Relaxed structures from a DFT study of Zn on Nb's site at the coherent twin boundary on (112) in Nb (Im-3m)

They can include metastable forms and reference structures, such as a clean host or a free molecule. Learned potentials proposed many of the starting structures, and made any amorphous part.

A guest at one site (Nb155Zn), relaxed in r2SCAN with the slip held:
156
Lattice="0 -9.3442 0 8.5832 4.6721 0 0 0 35.1298" pbc="T T T"
Nb 0.501 -7.008 0.664
Nb 3.358 -7.008 0.672
Nb 0.513 -2.336 0.667
Nb 3.37 -2.336 0.668
Nb 6.224 -2.336 0.669
Nb 6.227 2.336 0.667
Nb 2.413 -4.675 2.015
Nb 5.277 -4.681 2.014
Nb 8.141 -4.676 2.01
Nb 2.413 0.003 2.015
Nb 5.277 0.009 2.014
Nb 8.141 0.004 2.01
Nb 7.169 -2.336 3.345
Nb 1.44 -7.008 3.381
Nb 1.468 -2.336 3.369
Nb 4.332 -2.336 3.359
Nb 4.316 2.336 3.359
Nb 7.177 2.336 3.368
Nb 0.491 -4.671 4.72
Nb 3.348 -4.684 4.732
Nb 6.216 -4.675 4.724
Nb 0.491 -0.001 4.72
Nb 3.348 0.012 4.732
Nb 6.216 0.003 4.724
Nb 2.408 -2.336 6.022
Nb 8.083 -2.336 6.048
Nb 2.369 -7.008 6.104
Nb 5.246 -2.336 6.052
Nb 5.215 2.336 6.071
Nb 8.115 2.336 6.056
Nb 1.431 -4.67 7.371
Nb 4.291 -4.677 7.401
Nb 7.155 -4.682 7.379
Nb 1.431 -0.002 7.371
Nb 4.291 0.005 7.401
Nb 7.155 0.01 7.379
Zn 0.557 -7.008 8.698
Nb 3.398 -2.336 8.743
Nb 6.289 -2.336 8.746
Nb 3.44 -7.008 8.798
Nb 0.596 -2.336 8.755
Nb 6.355 2.336 8.765
Nb 2.038 -4.725 10.091
Nb 4.898 -4.667 10.118
Nb 7.76 -4.613 10.094
Nb 7.76 -0.059 10.094
Nb 4.898 -0.005 10.118
Nb 2.038 0.053 10.091
Nb 0.04 -7.008 11.465
Nb 0.021 -2.336 11.476
Nb 2.867 -2.336 11.494
Nb 5.731 -2.336 11.487
Nb 5.763 2.336 11.494
Nb 2.934 -7.008 11.551
Nb 0.952 -4.698 12.798
Nb 3.824 -4.663 12.822
Nb 6.698 -4.653 12.809
Nb 0.952 0.026 12.798
Nb 3.824 -0.009 12.822
Nb 6.698 -0.019 12.809
Nb 1.919 -2.336 14.148
Nb 1.936 -7.008 14.165
Nb 4.781 -2.336 14.167
Nb 7.648 -2.336 14.192
Nb 4.82 2.336 14.173
Nb 7.663 2.336 14.152
Nb 0.028 -4.679 15.509
Nb 2.889 -4.673 15.512
Nb 5.754 -4.667 15.519
Nb 0.028 0.007 15.509
Nb 2.889 0.001 15.512
Nb 5.754 -0.005 15.519
Nb 0.989 -7.008 16.868
Nb 3.853 -7.008 16.87
Nb 0.974 -2.336 16.86
Nb 3.831 -2.336 16.865
Nb 6.695 -2.336 16.874
Nb 6.701 2.336 16.864
Nb 1.927 -4.672 18.212
Nb 4.786 -4.672 18.222
Nb 7.647 -4.673 18.217
Nb 1.927 0 18.212
Nb 4.786 0 18.222
Nb 7.647 0.001 18.217
Nb 0.013 -7.008 19.564
Nb 2.871 -7.008 19.559
Nb 0.005 -2.336 19.56
Nb 2.869 -2.336 19.557
Nb 5.734 -2.336 19.564
Nb 5.731 2.336 19.569
Nb 0.963 -4.67 20.916
Nb 3.823 -4.672 20.918
Nb 6.686 -4.672 20.919
Nb 0.963 -0.002 20.916
Nb 3.823 0 20.918
Nb 6.686 0 20.919
Nb 1.92 -7.008 22.273
Nb 1.919 -2.336 22.27
Nb 4.781 -2.336 22.272
Nb 7.644 -2.336 22.273
Nb 4.779 2.336 22.276
Nb 7.64 2.336 22.274
Nb 0.034 -4.672 23.617
Nb 2.894 -4.671 23.616
Nb 5.756 -4.671 23.618
Nb 0.034 0 23.617
Nb 2.894 -0.001 23.616
Nb 5.756 -0.001 23.618
Nb 0.979 -7.008 24.94
Nb 3.839 -7.008 24.941
Nb 0.978 -2.336 24.939
Nb 3.839 -2.336 24.94
Nb 6.7 -2.336 24.942
Nb 6.701 2.336 24.942
Nb 1.821 -4.672 26.324
Nb 4.683 -4.671 26.324
Nb 7.544 -4.672 26.324
Nb 1.821 0 26.324
Nb 4.683 -0.001 26.324
Nb 7.544 0 26.324
Nb 0.398 -7.008 27.688
Nb 3.261 -7.008 27.687
Nb 0.399 -2.336 27.688
Nb 3.259 -2.336 27.69
Nb 6.12 -2.336 27.69
Nb 6.121 2.336 27.689
Nb 2.42 -4.672 29.07
Nb 5.28 -4.672 29.07
Nb 8.142 -4.672 29.07
Nb 2.42 0 29.07
Nb 5.28 0 29.07
Nb 8.142 0 29.07
Nb 1.477 -7.008 30.392
Nb 1.478 -2.336 30.395
Nb 4.338 -2.336 30.397
Nb 7.199 -2.336 30.396
Nb 4.339 2.336 30.393
Nb 7.2 2.336 30.394
Nb 0.504 -4.672 31.74
Nb 3.365 -4.672 31.741
Nb 6.225 -4.674 31.739
Nb 0.504 0 31.74
Nb 3.365 0 31.741
Nb 6.225 0.001 31.739
Nb 2.407 -7.008 33.094
Nb 2.413 -2.336 33.096
Nb 5.27 -2.336 33.095
Nb 8.128 -2.336 33.093
Nb 5.269 2.336 33.093
Nb 8.133 2.336 33.095
Nb 1.455 -4.673 34.449
Nb 4.314 -4.676 34.449
Nb 7.177 -4.676 34.447
Nb 1.455 0.001 34.449
Nb 4.314 0.004 34.449
Nb 7.177 0.004 34.447

A guest at one site (Nb155Zn), relaxed in r2SCAN with the slip held:
156
Lattice="0 -9.3442 0 8.5832 4.6721 0 0 0 35.1298" pbc="T T T"
Nb 0.492 -7.003 0.66
Nb 3.351 -7.009 0.66
Nb 0.492 -2.341 0.66
Nb 3.351 -2.335 0.66
Nb 6.209 -2.327 0.671
Nb 6.209 2.327 0.671
Nb 2.414 -4.672 2
Nb 5.274 -4.672 2.001
Nb 8.122 -4.672 1.988
Nb 2.412 0 2.025
Nb 5.281 0 2.013
Nb 8.128 0 2.025
Nb 1.458 -7.002 3.359
Nb 1.458 -2.343 3.359
Nb 4.321 -2.339 3.381
Nb 7.189 -2.344 3.385
Nb 4.321 2.339 3.381
Nb 7.189 2.344 3.385
Nb 0.52 -4.672 4.728
Nb 3.399 -4.672 4.691
Nb 6.254 -4.672 4.726
Nb 0.502 0 4.653
Nb 3.347 0 4.741
Nb 6.2 0 4.737
Nb 2.414 -6.979 6.038
Nb 2.414 -2.365 6.038
Nb 5.282 -2.359 6.08
Nb 8.147 -2.352 6.063
Nb 5.282 2.359 6.08
Nb 8.147 2.352 6.063
Zn 1.507 0 7.263
Nb 1.457 -4.672 7.371
Nb 4.302 -4.672 7.38
Nb 7.253 -4.672 7.447
Nb 4.331 0 7.371
Nb 7.213 0 7.385
Nb 0.605 -7.043 8.747
Nb 0.605 -2.301 8.747
Nb 3.449 -7.01 8.755
Nb 3.449 -2.334 8.755
Nb 6.316 -2.34 8.767
Nb 6.316 2.34 8.767
Nb 1.992 -4.672 10.099
Nb 1.925 0 10.079
Nb 4.866 0 10.084
Nb 7.74 0 10.118
Nb 4.828 -4.672 10.152
Nb 7.615 -4.672 10.224
Nb 2.821 -7.052 11.474
Nb 2.821 -2.292 11.474
Nb 5.687 -2.324 11.504
Nb 8.562 -2.338 11.48
Nb 5.687 2.324 11.504
Nb 8.562 2.338 11.48
Nb 0.937 -4.672 12.814
Nb 3.782 -4.672 12.821
Nb 0.935 0 12.816
Nb 3.804 0 12.806
Nb 6.664 0 12.829
Nb 6.634 -4.672 12.853
Nb 1.924 -7.016 14.156
Nb 1.924 -2.328 14.156
Nb 4.774 -2.324 14.163
Nb 7.644 -2.329 14.17
Nb 4.774 2.324 14.163
Nb 7.644 2.329 14.17
Nb 0.027 -4.672 15.517
Nb 2.888 -4.672 15.5
Nb 5.749 -4.672 15.51
Nb 0.026 0 15.52
Nb 2.884 0 15.515
Nb 5.746 0 15.523
Nb 0.99 -7.008 16.869
Nb 3.85 -7.01 16.866
Nb 0.99 -2.336 16.869
Nb 3.85 -2.335 16.866
Nb 6.713 -2.336 16.875
Nb 6.713 2.336 16.875
Nb 1.944 -4.672 18.208
Nb 4.805 -4.672 18.211
Nb 7.666 -4.672 18.221
Nb 1.941 0 18.218
Nb 4.803 0 18.218
Nb 7.667 0 18.218
Nb 0.036 -7.007 19.565
Nb 2.896 -7.006 19.558
Nb 0.036 -2.337 19.565
Nb 2.896 -2.338 19.558
Nb 5.757 -2.336 19.561
Nb 5.757 2.336 19.561
Nb 0.993 -4.672 20.918
Nb 3.853 -4.672 20.913
Nb 6.714 -4.672 20.915
Nb 0.994 0 20.919
Nb 3.855 0 20.915
Nb 6.716 0 20.918
Nb 1.95 -7.008 22.271
Nb 1.95 -2.336 22.271
Nb 4.81 -2.337 22.27
Nb 7.671 -2.336 22.273
Nb 4.81 2.337 22.27
Nb 7.671 2.336 22.273
Nb 0.061 -4.672 23.617
Nb 2.922 -4.672 23.614
Nb 5.784 -4.672 23.615
Nb 0.062 0 23.617
Nb 2.923 0 23.614
Nb 5.783 0 23.616
Nb 1.003 -7.007 24.943
Nb 3.865 -7.008 24.941
Nb 1.003 -2.337 24.943
Nb 3.865 -2.336 24.941
Nb 6.726 -2.337 24.943
Nb 6.726 2.337 24.943
Nb 1.839 -4.672 26.322
Nb 4.701 -4.672 26.321
Nb 7.562 -4.672 26.322
Nb 1.838 0 26.322
Nb 4.701 0 26.321
Nb 7.562 0 26.322
Nb 0.388 -7.009 27.687
Nb 3.249 -7.008 27.684
Nb 0.388 -2.335 27.687
Nb 3.249 -2.336 27.684
Nb 6.109 -2.337 27.685
Nb 6.109 2.337 27.685
Nb 2.403 -4.672 29.071
Nb 5.263 -4.672 29.074
Nb 8.124 -4.672 29.074
Nb 2.404 0 29.067
Nb 5.264 0 29.071
Nb 8.126 0 29.07
Nb 1.456 -7.008 30.393
Nb 1.456 -2.337 30.393
Nb 4.318 -2.335 30.394
Nb 7.177 -2.336 30.395
Nb 4.318 2.335 30.394
Nb 7.177 2.336 30.395
Nb 0.479 -4.672 31.741
Nb 3.345 -4.672 31.737
Nb 6.205 -4.672 31.74
Nb 0.479 0 31.737
Nb 3.341 0 31.734
Nb 6.2 0 31.738
Nb 2.386 -7.009 33.088
Nb 2.386 -2.335 33.088
Nb 5.246 -2.334 33.092
Nb 8.108 -2.334 33.095
Nb 5.246 2.334 33.092
Nb 8.108 2.334 33.095
Nb 1.437 -4.672 34.444
Nb 4.299 -4.672 34.448
Nb 1.438 0 34.445
Nb 7.158 -4.672 34.461
Nb 4.292 0 34.456
Nb 7.153 0 34.451

A guest at one site (Nb155Zn), relaxed in r2SCAN with the slip held:
156
Lattice="0 -9.3442 0 8.5832 4.6721 0 0 0 35.1298" pbc="T T T"
Nb 0.496 -7.008 0.649
Nb 3.359 -7.008 0.68
Nb 0.504 -2.336 0.673
Nb 3.363 -2.336 0.665
Nb 6.224 -2.336 0.663
Nb 6.234 2.336 0.655
Nb 2.411 -4.671 2.014
Nb 5.269 -4.675 2.024
Nb 8.149 -4.66 2.023
Nb 2.411 -0.001 2.014
Nb 5.269 0.003 2.024
Nb 8.149 -0.012 2.023
Nb 4.332 -2.336 3.33
Nb 1.465 -7.008 3.362
Nb 1.46 -2.336 3.379
Nb 7.186 -2.336 3.37
Nb 4.303 2.336 3.377
Nb 7.151 2.336 3.363
Nb 0.506 -4.689 4.721
Nb 3.361 -4.671 4.705
Nb 6.23 -4.666 4.721
Nb 0.506 0.017 4.721
Nb 3.361 -0.001 4.705
Nb 6.23 -0.006 4.721
Nb 5.206 -2.336 6.034
Nb 5.248 2.336 6.046
Zn 2.399 -7.008 6.082
Nb 2.383 -2.336 6.053
Nb 8.106 -2.336 6.061
Nb 8.14 2.336 6.057
Nb 1.427 -4.654 7.366
Nb 4.265 -4.707 7.364
Nb 7.144 -4.676 7.366
Nb 1.427 -0.018 7.366
Nb 4.265 0.035 7.364
Nb 7.144 0.004 7.366
Nb 0.601 -7.008 8.722
Nb 3.446 -2.336 8.738
Nb 6.334 -2.336 8.74
Nb 6.3 2.336 8.75
Nb 3.48 -7.008 8.767
Nb 0.564 -2.336 8.785
Nb 2.021 -4.676 10.11
Nb 4.882 -4.665 10.098
Nb 7.753 -4.665 10.104
Nb 2.021 0.004 10.11
Nb 4.882 -0.007 10.098
Nb 7.753 -0.007 10.104
Nb 0.015 -7.008 11.49
Nb 2.878 -7.008 11.496
Nb 0.002 -2.336 11.507
Nb 2.864 -2.336 11.485
Nb 5.735 -2.336 11.483
Nb 5.728 2.336 11.497
Nb 0.954 -4.675 12.818
Nb 3.819 -4.672 12.815
Nb 6.678 -4.663 12.814
Nb 0.954 0.003 12.818
Nb 3.819 0 12.815
Nb 6.678 -0.009 12.814
Nb 1.937 -7.008 14.158
Nb 1.932 -2.336 14.159
Nb 4.793 -2.336 14.154
Nb 7.652 -2.336 14.16
Nb 4.797 2.336 14.16
Nb 7.652 2.336 14.158
Nb 0.027 -4.675 15.516
Nb 2.888 -4.672 15.516
Nb 5.749 -4.67 15.514
Nb 0.027 0.003 15.516
Nb 2.888 0 15.516
Nb 5.749 -0.002 15.514
Nb 0.983 -7.008 16.87
Nb 3.844 -7.008 16.87
Nb 0.983 -2.336 16.869
Nb 3.842 -2.336 16.869
Nb 6.703 -2.336 16.872
Nb 6.705 2.336 16.869
Nb 1.929 -4.672 18.217
Nb 4.791 -4.672 18.217
Nb 7.651 -4.672 18.216
Nb 1.929 0 18.217
Nb 4.791 -0.001 18.217
Nb 7.651 0 18.216
Nb 0.015 -7.008 19.564
Nb 2.876 -7.008 19.563
Nb 0.016 -2.336 19.563
Nb 2.876 -2.336 19.565
Nb 5.737 -2.336 19.564
Nb 5.737 2.336 19.563
Nb 0.971 -4.672 20.919
Nb 3.832 -4.672 20.919
Nb 6.693 -4.672 20.918
Nb 0.971 0 20.919
Nb 3.832 0 20.919
Nb 6.693 0 20.918
Nb 1.927 -7.008 22.273
Nb 1.927 -2.336 22.274
Nb 4.789 -2.336 22.273
Nb 7.651 -2.336 22.273
Nb 4.788 2.336 22.274
Nb 7.65 2.336 22.274
Nb 0.04 -4.672 23.618
Nb 2.901 -4.672 23.619
Nb 5.763 -4.672 23.619
Nb 0.04 0 23.618
Nb 2.901 0 23.619
Nb 5.763 0 23.619
Nb 0.983 -7.008 24.943
Nb 3.844 -7.008 24.943
Nb 0.984 -2.336 24.943
Nb 3.846 -2.336 24.944
Nb 6.705 -2.336 24.943
Nb 6.706 2.336 24.944
Nb 1.827 -4.673 26.325
Nb 4.688 -4.671 26.326
Nb 7.549 -4.672 26.326
Nb 1.827 0.001 26.325
Nb 4.688 -0.001 26.326
Nb 7.549 0 26.326
Nb 0.397 -7.008 27.693
Nb 3.258 -7.008 27.685
Nb 0.398 -2.336 27.689
Nb 3.258 -2.336 27.691
Nb 6.12 -2.336 27.692
Nb 6.119 2.336 27.689
Nb 2.417 -4.671 29.073
Nb 5.278 -4.672 29.073
Nb 8.139 -4.673 29.073
Nb 2.417 -0.001 29.073
Nb 5.278 0 29.073
Nb 8.139 0.001 29.073
Nb 1.472 -7.008 30.395
Nb 1.473 -2.336 30.398
Nb 4.336 -2.336 30.398
Nb 7.198 -2.336 30.398
Nb 4.333 2.336 30.395
Nb 7.194 2.336 30.397
Nb 0.501 -4.671 31.741
Nb 3.361 -4.672 31.741
Nb 6.221 -4.675 31.741
Nb 0.501 -0.002 31.741
Nb 3.361 0 31.741
Nb 6.221 0.003 31.741
Nb 2.406 -7.008 33.099
Nb 2.409 -2.336 33.096
Nb 5.268 -2.336 33.095
Nb 8.125 -2.336 33.106
Nb 5.267 2.336 33.102
Nb 8.128 2.336 33.096
Nb 1.451 -4.672 34.452
Nb 4.309 -4.673 34.451
Nb 7.173 -4.677 34.455
Nb 1.451 0 34.452
Nb 4.309 0.001 34.451
Nb 7.173 0.005 34.455

A guest at one site (Nb155Zn), relaxed in r2SCAN with the slip held:
156
Lattice="0 -9.3442 0 8.5832 4.6721 0 0 0 35.1298" pbc="T T T"
Nb 0.51 -7.023 0.667
Nb 3.366 -7.001 0.656
Nb 0.51 -2.321 0.667
Nb 3.366 -2.343 0.656
Nb 6.233 -2.344 0.672
Nb 6.233 2.344 0.672
Nb 2.411 -4.672 2.002
Nb 5.237 -4.672 1.996
Nb 8.123 -4.672 2.006
Zn 2.412 0 2.006
Nb 5.285 0 1.999
Nb 8.169 0 2.013
Nb 4.298 -2.316 3.344
Nb 7.165 -2.33 3.345
Nb 4.298 2.316 3.344
Nb 7.165 2.33 3.345
Nb 1.447 -7.002 3.353
Nb 1.447 -2.342 3.353
Nb 0.481 -4.672 4.725
Nb 3.35 -4.672 4.687
Nb 6.239 -4.672 4.705
Nb 0.507 0 4.685
Nb 3.349 0 4.71
Nb 6.213 0 4.697
Nb 2.385 -7.009 6.038
Nb 2.385 -2.336 6.038
Nb 5.235 -2.329 6.03
Nb 8.112 -2.336 6.033
Nb 5.235 2.329 6.03
Nb 8.112 2.336 6.033
Nb 1.44 0 7.349
Nb 1.436 -4.672 7.37
Nb 4.299 -4.672 7.358
Nb 7.15 -4.672 7.375
Nb 4.3 0 7.38
Nb 7.158 0 7.372
Nb 0.597 -7.009 8.749
Nb 3.455 -7.007 8.748
Nb 0.597 -2.335 8.749
Nb 3.455 -2.337 8.748
Nb 6.318 -2.339 8.743
Nb 6.318 2.339 8.743
Nb 2.025 -4.672 10.114
Nb 4.889 -4.672 10.107
Nb 7.75 -4.672 10.11
Nb 2.028 0 10.109
Nb 4.893 0 10.109
Nb 7.751 0 10.111
Nb 0.008 -7.009 11.494
Nb 2.87 -7.009 11.494
Nb 0.008 -2.335 11.494
Nb 2.87 -2.335 11.494
Nb 5.731 -2.338 11.495
Nb 5.731 2.338 11.495
Nb 0.952 -4.672 12.819
Nb 3.815 -4.672 12.818
Nb 6.675 -4.672 12.819
Nb 0.955 0 12.817
Nb 3.816 0 12.82
Nb 6.675 0 12.818
Nb 1.929 -7.008 14.163
Nb 1.929 -2.336 14.163
Nb 4.789 -2.336 14.164
Nb 7.65 -2.337 14.163
Nb 4.789 2.336 14.164
Nb 7.65 2.337 14.163
Nb 0.025 -4.672 15.518
Nb 2.886 -4.672 15.519
Nb 5.747 -4.672 15.519
Nb 0.025 0 15.518
Nb 2.886 0 15.519
Nb 5.747 0 15.518
Nb 0.981 -7.008 16.873
Nb 3.842 -7.008 16.873
Nb 0.981 -2.336 16.873
Nb 3.842 -2.336 16.873
Nb 6.703 -2.336 16.873
Nb 6.703 2.336 16.873
Nb 1.928 -4.672 18.219
Nb 4.79 -4.672 18.219
Nb 7.651 -4.672 18.22
Nb 1.928 0 18.221
Nb 4.789 0 18.22
Nb 7.65 0 18.22
Nb 0.015 -7.008 19.568
Nb 2.876 -7.008 19.567
Nb 0.015 -2.336 19.568
Nb 2.876 -2.336 19.567
Nb 5.737 -2.336 19.568
Nb 5.737 2.336 19.568
Nb 0.972 -4.672 20.922
Nb 3.833 -4.672 20.922
Nb 6.694 -4.672 20.922
Nb 0.971 0 20.923
Nb 3.833 0 20.922
Nb 6.694 0 20.922
Nb 1.929 -7.008 22.277
Nb 1.929 -2.336 22.277
Nb 4.79 -2.336 22.278
Nb 7.65 -2.336 22.277
Nb 4.79 2.336 22.278
Nb 7.65 2.336 22.277
Nb 0.043 -4.672 23.622
Nb 2.904 -4.672 23.623
Nb 5.764 -4.672 23.622
Nb 0.041 0 23.624
Nb 2.903 0 23.621
Nb 5.765 0 23.622
Nb 0.986 -7.008 24.946
Nb 3.848 -7.009 24.947
Nb 0.986 -2.336 24.946
Nb 3.848 -2.335 24.947
Nb 6.709 -2.337 24.947
Nb 6.709 2.337 24.947
Nb 1.829 -4.672 26.33
Nb 4.691 -4.672 26.331
Nb 7.553 -4.672 26.332
Nb 1.829 0 26.325
Nb 4.69 0 26.329
Nb 7.551 0 26.327
Nb 0.398 -7.006 27.692
Nb 3.26 -7.01 27.694
Nb 0.398 -2.338 27.692
Nb 3.26 -2.334 27.694
Nb 6.119 -2.334 27.693
Nb 6.119 2.334 27.693
Nb 2.42 -4.672 29.076
Nb 5.28 -4.672 29.076
Nb 8.137 -4.672 29.086
Nb 2.419 0 29.077
Nb 5.28 0 29.084
Nb 8.142 0 29.076
Nb 1.476 -7.008 30.4
Nb 1.476 -2.336 30.4
Nb 4.336 -2.334 30.403
Nb 7.198 -2.333 30.404
Nb 4.336 2.334 30.403
Nb 7.198 2.333 30.404
Nb 3.362 -4.672 31.743
Nb 6.222 -4.672 31.742
Nb 0.493 0 31.729
Nb 6.23 0 31.735
Nb 0.503 -4.672 31.75
Nb 3.358 0 31.759
Nb 2.4 -7.008 33.101
Nb 2.4 -2.336 33.101
Nb 5.26 -2.334 33.114
Nb 8.136 -2.346 33.109
Nb 5.26 2.334 33.114
Nb 8.136 2.346 33.109
Nb 4.325 -4.672 34.423
Nb 1.456 0 34.444
Nb 7.143 0 34.448
Nb 1.457 -4.672 34.463
Nb 7.177 -4.672 34.452
Nb 4.3 0 34.47

A guest at one site (Nb155Zn), relaxed in r2SCAN with the slip held:
156
Lattice="0 -9.3442 0 8.5832 4.6721 0 0 0 35.1298" pbc="T T T"
Nb 3.324 -2.336 0.649
Zn 0.498 -7.008 0.657
Nb 3.371 -7.008 0.656
Nb 0.498 -2.336 0.657
Nb 6.208 -2.336 0.657
Nb 6.255 2.336 0.664
Nb 2.396 -4.687 1.988
Nb 5.259 -4.681 1.99
Nb 8.127 -4.679 2.003
Nb 2.396 0.015 1.988
Nb 5.259 0.009 1.99
Nb 8.127 0.007 2.003
Nb 1.448 -2.336 3.336
Nb 7.188 -2.336 3.324
Nb 4.308 2.336 3.346
Nb 1.444 -7.008 3.353
Nb 4.34 -2.336 3.351
Nb 7.162 2.336 3.373
Nb 0.5 -4.672 4.696
Nb 3.348 -4.681 4.687
Nb 6.226 -4.672 4.686
Nb 0.5 0 4.696
Nb 3.348 0.009 4.687
Nb 6.226 0 4.686
Nb 2.383 -2.336 6.04
Nb 5.235 -2.336 6.05
Nb 8.105 -2.336 6.028
Nb 5.244 2.336 6.043
Nb 8.106 2.336 6.046
Nb 2.387 -7.008 6.056
Nb 1.44 -4.672 7.368
Nb 4.302 -4.669 7.363
Nb 7.164 -4.673 7.366
Nb 1.44 0 7.368
Nb 4.302 -0.003 7.363
Nb 7.164 0.001 7.366
Nb 0.595 -7.008 8.746
Nb 3.457 -7.008 8.74
Nb 0.594 -2.336 8.75
Nb 3.456 -2.336 8.747
Nb 6.317 -2.336 8.739
Nb 6.316 2.336 8.749
Nb 2.027 -4.672 10.115
Nb 4.89 -4.67 10.112
Nb 7.75 -4.67 10.113
Nb 2.027 0 10.115
Nb 4.89 -0.002 10.112
Nb 7.75 -0.002 10.113
Nb 0.011 -7.008 11.494
Nb 2.872 -7.008 11.494
Nb 0.007 -2.336 11.496
Nb 2.871 -2.336 11.496
Nb 5.732 -2.336 11.495
Nb 5.73 2.336 11.496
Nb 0.952 -4.672 12.82
Nb 3.814 -4.672 12.821
Nb 6.674 -4.671 12.82
Nb 0.952 0 12.82
Nb 3.814 0 12.821
Nb 6.674 -0.001 12.82
Nb 1.928 -7.008 14.165
Nb 1.928 -2.336 14.165
Nb 4.789 -2.336 14.165
Nb 7.65 -2.336 14.165
Nb 4.788 2.336 14.166
Nb 7.65 2.336 14.165
Nb 0.024 -4.672 15.52
Nb 2.885 -4.672 15.52
Nb 5.746 -4.672 15.519
Nb 0.024 0 15.52
Nb 2.885 0 15.52
Nb 5.746 0 15.519
Nb 0.981 -7.008 16.875
Nb 3.842 -7.008 16.876
Nb 0.98 -2.336 16.874
Nb 3.842 -2.336 16.875
Nb 6.703 -2.336 16.875
Nb 6.703 2.336 16.875
Nb 1.928 -4.672 18.222
Nb 4.79 -4.672 18.222
Nb 7.651 -4.672 18.222
Nb 1.928 0 18.222
Nb 4.79 0 18.222
Nb 7.651 0 18.222
Nb 0.015 -7.008 19.568
Nb 2.876 -7.008 19.569
Nb 0.016 -2.336 19.57
Nb 2.876 -2.336 19.569
Nb 5.737 -2.336 19.568
Nb 5.737 2.336 19.569
Nb 0.972 -4.672 20.924
Nb 3.833 -4.672 20.924
Nb 6.694 -4.672 20.924
Nb 0.972 0 20.924
Nb 3.833 0 20.924
Nb 6.694 0 20.924
Nb 1.929 -7.008 22.278
Nb 1.929 -2.336 22.279
Nb 4.791 -2.336 22.278
Nb 7.651 -2.336 22.279
Nb 4.791 2.336 22.278
Nb 7.651 2.336 22.279
Nb 0.044 -4.672 23.624
Nb 2.905 -4.673 23.623
Nb 5.765 -4.672 23.623
Nb 0.044 0 23.624
Nb 2.905 0.001 23.623
Nb 5.765 0 23.623
Nb 0.985 -7.008 24.949
Nb 3.848 -7.008 24.949
Nb 0.989 -2.336 24.948
Nb 3.849 -2.336 24.948
Nb 6.707 -2.336 24.949
Nb 6.708 2.336 24.948
Nb 1.829 -4.674 26.331
Nb 4.689 -4.674 26.331
Nb 7.552 -4.672 26.329
Nb 1.829 0.002 26.331
Nb 4.689 0.002 26.331
Nb 7.552 0 26.329
Nb 0.4 -7.008 27.698
Nb 3.262 -7.008 27.704
Nb 0.402 -2.336 27.694
Nb 3.263 -2.336 27.695
Nb 6.122 -2.336 27.704
Nb 6.123 2.336 27.696
Nb 2.415 -4.671 29.078
Nb 5.277 -4.675 29.081
Nb 8.139 -4.672 29.076
Nb 2.415 -0.001 29.078
Nb 5.277 0.003 29.081
Nb 8.139 0 29.076
Nb 1.474 -7.008 30.416
Nb 1.473 -2.336 30.397
Nb 4.335 -2.336 30.4
Nb 7.192 -2.336 30.388
Nb 4.344 2.336 30.394
Nb 7.196 2.336 30.404
Nb 0.495 -4.672 31.748
Nb 0.495 0 31.748
Nb 3.353 -4.672 31.758
Nb 6.231 -4.663 31.757
Nb 3.353 0 31.758
Nb 6.231 -0.009 31.757
Nb 2.392 -7.008 33.12
Nb 2.417 -2.336 33.07
Nb 5.271 -2.336 33.098
Nb 8.135 -2.336 33.091
Nb 5.239 2.336 33.093
Nb 8.131 2.336 33.107
Nb 1.452 -4.665 34.441
Nb 1.452 -0.007 34.441
Nb 4.32 -4.663 34.454
Nb 7.183 -4.657 34.455
Nb 4.32 -0.009 34.454
Nb 7.183 -0.015 34.455
